Relaxed structures: Cmce Ga(100) on Fm-3m PtSn2(111)

1 cell of Ga(100) on 2 of PtSn2(111), with [001] along [10-1]; the film is strained by +4.5% and +1.8% in the plane and −4.2% along its normal. The learned potential PET-MAD placed the film on the substrate, for up to three pairs of terminations. DFT then relaxed up to 6 Å on each side of the interface, with the rest of the substrate held and the rest of the film rigid, and the same atoms of each slab alone.

The interface (Ga24Pt8Sn16), relaxed in r2SCAN+rVV10:
48
Lattice="4.5643 0 0 0 7.9057 0 0 0 40.32" pbc="T T F"
Sn 4.564 2.623 7.188
Sn 2.281 6.576 7.188
Pt 2.283 3.944 8.291
Pt 0 7.897 8.291
Sn 2.284 1.31 9.07
Sn 0.002 5.263 9.07
Sn 2.282 3.952 10.997
Sn 4.564 7.904 10.997
Pt 2.282 1.318 11.914
Pt 0 5.27 11.914
Sn 0 2.635 12.845
Sn 2.282 6.588 12.845
Sn 2.282 1.318 14.709
Sn 0 5.27 14.709
Pt 0.01 2.629 15.652
Pt 2.271 6.582 15.652
Sn 2.293 3.947 16.585
Sn 4.55 7.899 16.585
Sn 0.023 2.643 18.444
Sn 2.247 6.596 18.444
Pt 4.516 0.01 19.343
Pt 2.316 3.963 19.343
Sn 2.286 1.344 20.362
Sn 4.544 5.296 20.363
Ga 0.115 0.635 21.998
Ga 2.147 4.59 21.995
Ga 4.439 3.152 22.576
Ga 2.384 7.107 22.572
Ga 2.549 3.345 24.391
Ga 4.254 7.298 24.398
Ga 1.914 0.903 24.499
Ga 0.326 4.857 24.502
Ga 0.283 0.884 26.527
Ga 1.958 4.837 26.526
Ga 4.202 3.315 26.581
Ga 2.599 7.27 26.582
Ga 1.917 0.907 28.663
Ga 2.604 3.349 28.659
Ga 0.322 4.856 28.66
Ga 4.199 7.298 28.655
Ga 0.388 0.924 30.824
Ga 4.136 3.323 30.815
Ga 1.856 4.882 30.827
Ga 2.671 7.28 30.82
Ga 2.071 0.827 33.027
Ga 2.458 3.422 33.025
Ga 0.169 4.778 33.023
Ga 4.351 7.372 33.024

The strained slab of Cmce Ga(100) alone (Ga24), relaxed in r2SCAN+rVV10:
24
Lattice="4.5643 0 0 0 7.9057 0 0 0 24" pbc="T T F"
Ga 0.127 0.833 6.66
Ga 4.381 3.389 6.661
Ga 2.097 4.788 6.66
Ga 2.41 7.342 6.661
Ga 1.774 0.947 8.845
Ga 2.73 3.283 8.845
Ga 0.45 4.898 8.846
Ga 4.058 7.234 8.847
Ga 0.249 0.883 10.967
Ga 4.256 3.337 10.962
Ga 1.974 4.837 10.968
Ga 2.529 7.291 10.963
Ga 1.909 0.887 13.07
Ga 2.595 3.329 13.066
Ga 0.313 4.836 13.067
Ga 4.19 7.278 13.062
Ga 0.379 0.905 15.231
Ga 4.128 3.303 15.222
Ga 1.847 4.862 15.234
Ga 2.663 7.26 15.227
Ga 2.062 0.807 17.434
Ga 2.449 3.402 17.432
Ga 0.16 4.758 17.43
Ga 4.343 7.352 17.431
